Relaxed structures from a DFT study of Al(Me-amd)Cl adsorbed on Al/Ir-terminated IrAl(110)

They can include metastable forms and reference structures, such as a clean host or a free molecule. Learned potentials proposed many of the starting structures, and made any amorphous part.

A slab (Al33C4ClH9Ir32N2), relaxed in rev-vdW-DF2 with the first 32 atoms held:
81
Lattice="10.4141 0 0 -3.4714 9.8185 0 0 0 25" pbc="T T F"
Ir 0.868 1.227 6
Al 3.471 1.227 6
Ir 6.075 1.227 6
Al 8.678 1.227 6
Al 0 3.682 6
Ir 2.603 3.682 6
Al 5.207 3.682 6
Ir 7.81 3.682 6
Ir -0.868 6.136 6
Al 1.736 6.136 6
Ir 4.339 6.136 6
Al 6.943 6.136 6
Al -1.736 8.591 6
Ir 0.868 8.591 6
Al 3.471 8.591 6
Ir 6.075 8.591 6
Al 0 0 8.126
Ir 2.603 0 8.126
Al 5.207 0 8.126
Ir 7.81 0 8.126
Ir -0.868 2.455 8.126
Al 1.736 2.455 8.126
Ir 4.339 2.455 8.126
Al 6.943 2.455 8.126
Al -1.736 4.909 8.126
Ir 0.868 4.909 8.126
Al 3.471 4.909 8.126
Ir 6.075 4.909 8.126
Ir -2.603 7.364 8.126
Al 0 7.364 8.126
Ir 2.603 7.364 8.126
Al 5.207 7.364 8.126
Ir 0.856 1.232 10.192
Al 3.475 1.248 10.237
Ir 6.081 1.226 10.193
Ir 2.577 3.699 10.198
Ir 7.807 3.679 10.195
Ir 4.329 6.145 10.201
Ir -0.878 6.155 10.233
Ir 0.867 8.586 10.218
Ir 6.116 8.562 10.226
Al 8.68 1.218 10.271
Al -0.015 3.671 10.261
Al 5.194 3.674 10.255
Al 1.727 6.145 10.305
Al 6.948 6.135 10.297
Al -1.732 8.594 10.318
Al 3.478 8.597 10.266
Ir 2.611 0.124 12.254
Ir 4.325 2.447 12.269
Ir 9.535 2.448 12.28
Ir 0.838 4.922 12.334
Ir 6.053 4.866 12.261
Ir 4.337 9.817 12.274
Al 8.682 4.884 12.428
Ir 2.576 7.354 12.352
Ir 7.743 7.387 12.44
Al 0.002 0.032 12.49
Al 5.228 0.01 12.485
Al 6.92 2.432 12.527
Al 3.475 4.876 12.462
Al 5.14 7.353 12.455
Al 1.726 2.53 12.578
Al -0.069 7.512 12.6
Al 1.504 6.189 14.335
N -2.384 6.977 14.55
N -0.068 7.417 14.66
H 6.394 5.656 14.784
H 1.405 8.896 15.046
H 6.045 7.373 15.096
C 6.792 6.579 15.243
C -1.275 6.973 15.239
H -0.276 9.459 15.282
C 0.412 8.612 15.427
Cl 2.387 5.731 16.245
H 6.928 6.424 16.318
H 0.519 8.387 16.498
C -1.205 6.502 16.674
H -1.637 5.494 16.763
H -0.161 6.448 17
H -1.756 7.164 17.359

A slab (Al33C4ClH9Ir32N2), relaxed in rev-vdW-DF2 with the first 32 atoms held:
81
Lattice="10.4141 0 0 -3.4714 9.8185 0 0 0 25" pbc="T T F"
Ir 0.868 1.227 6
Al 3.471 1.227 6
Ir 6.075 1.227 6
Al 8.678 1.227 6
Al 0 3.682 6
Ir 2.603 3.682 6
Al 5.207 3.682 6
Ir 7.81 3.682 6
Ir -0.868 6.136 6
Al 1.736 6.136 6
Ir 4.339 6.136 6
Al 6.943 6.136 6
Al -1.736 8.591 6
Ir 0.868 8.591 6
Al 3.471 8.591 6
Ir 6.075 8.591 6
Al 0 0 8.126
Ir 2.603 0 8.126
Al 5.207 0 8.126
Ir 7.81 0 8.126
Ir -0.868 2.455 8.126
Al 1.736 2.455 8.126
Ir 4.339 2.455 8.126
Al 6.943 2.455 8.126
Al -1.736 4.909 8.126
Ir 0.868 4.909 8.126
Al 3.471 4.909 8.126
Ir 6.075 4.909 8.126
Ir -2.603 7.364 8.126
Al 0 7.364 8.126
Ir 2.603 7.364 8.126
Al 5.207 7.364 8.126
Ir 0.869 1.229 10.191
Ir 6.074 1.228 10.248
Ir 2.632 3.662 10.194
Ir 7.802 3.684 10.214
Ir -0.865 6.135 10.191
Ir 4.337 6.135 10.191
Al 6.944 6.155 10.248
Al -1.752 8.584 10.248
Ir 0.863 8.599 10.214
Ir 6.058 8.603 10.182
Al 3.483 1.233 10.312
Al 8.683 1.243 10.276
Al 0.011 3.686 10.257
Al 5.206 3.669 10.312
Al 1.735 6.125 10.257
Al 3.458 8.582 10.276
Ir -0.842 2.486 12.264
Ir 0.875 4.904 12.266
Ir 6.085 4.991 12.254
Ir 2.582 7.33 12.264
Ir 7.802 7.369 12.263
Ir -0.94 9.781 12.254
Ir 4.352 9.81 12.305
Ir 4.304 2.479 12.405
Al 1.736 2.454 12.485
Al -1.712 4.941 12.501
Al 3.472 4.91 12.485
Al -0.022 7.331 12.501
Al 5.204 7.41 12.537
Al 6.898 9.806 12.537
Al 6.981 2.518 12.61
Al 1.689 9.762 12.612
C 5.077 1.935 14.395
N 5.195 0.423 14.516
N 6.542 2.328 14.514
Al 7.137 0.477 14.626
H 6.457 4.379 15.121
H -0.239 9.635 15.121
H 3.173 2.195 15.39
C 6.917 3.418 15.422
H 8.01 3.546 15.367
H 4.194 3.645 15.384
H 1.067 8.454 15.374
C 0.82 9.526 15.424
C 4.207 2.552 15.476
H 4.408 0.036 16.468
H 4.581 2.292 16.484
H 6.652 3.197 16.467
Cl 4.547 9.674 16.466

A slab (Al33C4ClH9Ir32N2), relaxed in rev-vdW-DF2 with the first 32 atoms held:
81
Lattice="10.4141 0 0 -3.4714 9.8185 0 0 0 25" pbc="T T F"
Ir 0.868 1.227 6
Al 3.471 1.227 6
Ir 6.075 1.227 6
Al 8.678 1.227 6
Al 0 3.682 6
Ir 2.603 3.682 6
Al 5.207 3.682 6
Ir 7.81 3.682 6
Ir -0.868 6.136 6
Al 1.736 6.136 6
Ir 4.339 6.136 6
Al 6.943 6.136 6
Al -1.736 8.591 6
Ir 0.868 8.591 6
Al 3.471 8.591 6
Ir 6.075 8.591 6
Al 0 0 8.126
Ir 2.603 0 8.126
Al 5.207 0 8.126
Ir 7.81 0 8.126
Ir -0.868 2.455 8.126
Al 1.736 2.455 8.126
Ir 4.339 2.455 8.126
Al 6.943 2.455 8.126
Al -1.736 4.909 8.126
Ir 0.868 4.909 8.126
Al 3.471 4.909 8.126
Ir 6.075 4.909 8.126
Ir -2.603 7.364 8.126
Al 0 7.364 8.126
Ir 2.603 7.364 8.126
Al 5.207 7.364 8.126
Ir 0.844 1.237 10.2
Ir 6.073 1.228 10.2
Ir 2.574 3.706 10.218
Ir 7.829 3.663 10.202
Ir -0.836 6.116 10.221
Ir 4.335 6.142 10.191
Ir 0.873 8.59 10.191
Ir 6.075 8.59 10.2
Al 3.47 1.228 10.278
Al 8.665 1.21 10.28
Al 0.004 3.689 10.318
Al 5.211 3.682 10.264
Al 1.742 6.146 10.318
Al 6.944 6.135 10.28
Al -1.737 8.593 10.264
Al 3.473 8.595 10.265
Ir 4.346 2.478 12.278
Ir 6.056 4.899 12.273
Ir -2.589 7.378 12.279
Ir 2.635 7.416 12.294
Ir -0.877 9.802 12.272
Ir 4.323 9.802 12.283
Al 1.755 2.401 12.425
Ir -0.865 2.464 12.369
Ir 0.871 4.913 12.443
Al 3.488 4.942 12.445
Al 8.614 4.907 12.435
Al 0.023 7.397 12.448
Al 5.191 0.028 12.534
Al 10.406 0.011 12.529
Al 6.95 2.452 12.547
Al 5.233 7.36 12.534
Al -0.373 3.053 14.659
N 0.672 4.757 14.737
H -0.641 6.367 15.052
C 1.741 4.053 15.309
H 1.08 6.798 15.258
N 1.457 2.776 15.377
H 3.091 5.719 15.435
C 0.328 6.01 15.432
H 2.062 0.783 15.503
H 3.401 1.946 15.612
H 3.868 4.111 15.557
C 2.978 4.701 15.828
C 2.355 1.763 15.904
Cl 8.726 2.996 16.359
H 0.222 5.83 16.515
H 2.936 4.748 16.93
H 2.283 1.734 17.004

A slab (Al33C4ClH9Ir32N2), relaxed in rev-vdW-DF2 with the first 32 atoms held:
81
Lattice="10.4141 0 0 -3.4714 9.8185 0 0 0 25" pbc="T T F"
Ir 0.868 1.227 6
Al 3.471 1.227 6
Ir 6.075 1.227 6
Al 8.678 1.227 6
Al 0 3.682 6
Ir 2.603 3.682 6
Al 5.207 3.682 6
Ir 7.81 3.682 6
Ir -0.868 6.136 6
Al 1.736 6.136 6
Ir 4.339 6.136 6
Al 6.943 6.136 6
Al -1.736 8.591 6
Ir 0.868 8.591 6
Al 3.471 8.591 6
Ir 6.075 8.591 6
Al 0 0 8.126
Ir 2.603 0 8.126
Al 5.207 0 8.126
Ir 7.81 0 8.126
Ir -0.868 2.455 8.126
Al 1.736 2.455 8.126
Ir 4.339 2.455 8.126
Al 6.943 2.455 8.126
Al -1.736 4.909 8.126
Ir 0.868 4.909 8.126
Al 3.471 4.909 8.126
Ir 6.075 4.909 8.126
Ir -2.603 7.364 8.126
Al 0 7.364 8.126
Ir 2.603 7.364 8.126
Al 5.207 7.364 8.126
Al 3.478 1.23 10.247
Ir 6.089 1.209 10.188
Ir 2.603 3.692 10.189
Ir 7.854 3.652 10.234
Ir -0.862 6.134 10.19
Ir 4.341 6.132 10.201
Ir 0.868 8.585 10.189
Ir 6.055 8.606 10.212
Al 8.695 1.23 10.329
Ir 0.823 1.255 10.254
Al 0.006 3.69 10.315
Al 5.212 3.68 10.273
Al 1.737 6.138 10.255
Al 6.939 6.139 10.254
Al -1.747 8.598 10.281
Al 3.456 8.565 10.252
Ir 2.642 0.025 12.255
Ir 4.325 2.442 12.267
Ir 6.105 4.913 12.273
Ir 0.906 4.965 12.289
Ir 2.592 7.342 12.267
Ir 7.798 7.341 12.263
Ir 4.308 9.799 12.324
Al 6.87 2.435 12.404
Al 1.776 2.487 12.397
Al -1.704 4.949 12.432
Ir -0.838 2.451 12.518
Al 3.512 4.907 12.529
Al -0.013 7.394 12.516
Al 5.211 7.37 12.52
Al 1.747 9.815 12.541
Al -3.412 9.716 12.726
N -0.124 0.439 14.619
Al 8.3 0.495 14.613
C -0.106 1.91 14.56
N 8.975 2.366 14.629
H 1.968 2.247 15.095
H 0.955 3.71 15.13
H 7.576 3.826 15.182
H -1.148 4.401 15.228
C 0.966 2.632 15.337
C 8.609 3.539 15.424
H -1.723 9.771 15.535
H -2.973 8.513 15.574
C -2.803 9.595 15.67
H 0.801 2.472 16.418
Cl 7.487 0.048 16.537
H 8.66 3.275 16.494
H 0.36 0.091 16.68

A slab (Al33C4ClH9Ir32N2), relaxed in rev-vdW-DF2 with the first 32 atoms held:
81
Lattice="10.4141 0 0 -3.4714 9.8185 0 0 0 25" pbc="T T F"
Ir 0.868 1.227 6
Al 3.471 1.227 6
Ir 6.075 1.227 6
Al 8.678 1.227 6
Al 0 3.682 6
Ir 2.603 3.682 6
Al 5.207 3.682 6
Ir 7.81 3.682 6
Ir -0.868 6.136 6
Al 1.736 6.136 6
Ir 4.339 6.136 6
Al 6.943 6.136 6
Al -1.736 8.591 6
Ir 0.868 8.591 6
Al 3.471 8.591 6
Ir 6.075 8.591 6
Al 0 0 8.126
Ir 2.603 0 8.126
Al 5.207 0 8.126
Ir 7.81 0 8.126
Ir -0.868 2.455 8.126
Al 1.736 2.455 8.126
Ir 4.339 2.455 8.126
Al 6.943 2.455 8.126
Al -1.736 4.909 8.126
Ir 0.868 4.909 8.126
Al 3.471 4.909 8.126
Ir 6.075 4.909 8.126
Ir -2.603 7.364 8.126
Al 0 7.364 8.126
Ir 2.603 7.364 8.126
Al 5.207 7.364 8.126
Ir 0.857 1.236 10.192
Ir 6.078 1.229 10.188
Ir 2.588 3.685 10.205
Ir 7.817 3.682 10.199
Ir -0.855 6.131 10.216
Ir 4.335 6.14 10.194
Ir 0.879 8.578 10.217
Ir 6.068 8.596 10.194
Al 3.483 1.218 10.251
Al 8.675 1.229 10.277
Al -0.004 3.683 10.28
Al 5.209 3.677 10.274
Al 1.727 6.135 10.303
Al 6.941 6.133 10.253
Al -1.733 8.588 10.271
Al 3.47 8.613 10.259
Ir 2.602 0.035 12.243
Ir 7.773 0.001 12.278
Ir 4.351 2.393 12.265
Ir -0.866 2.457 12.285
Ir 6.1 4.91 12.269
Ir 2.628 7.359 12.31
Ir 7.776 7.353 12.26
Ir 0.886 4.946 12.373
Al 3.529 4.855 12.44
Al 6.927 2.441 12.486
Al 1.733 2.49 12.523
Al -1.707 4.922 12.496
Al 5.191 7.351 12.53
Al 6.932 9.812 12.479
Al -0.091 7.446 12.699
Al 1.702 9.703 12.945
Al 1.725 6.292 14.341
N 0.195 7.509 14.876
N 1.384 9.537 14.911
H -0.97 5.77 15.049
H 6.325 1.191 15.116
C 0.604 8.673 15.522
C -0.838 6.718 15.588
H -1.809 7.237 15.592
C 5.462 0.813 15.683
H 4.761 1.652 15.823
Cl 2.564 5.726 16.239
H -0.532 6.47 16.614
H 5.835 0.466 16.657
C 0.131 8.904 16.93
H -0.96 8.789 16.98
H 3.854 0.086 17.288
H 0.571 8.159 17.612
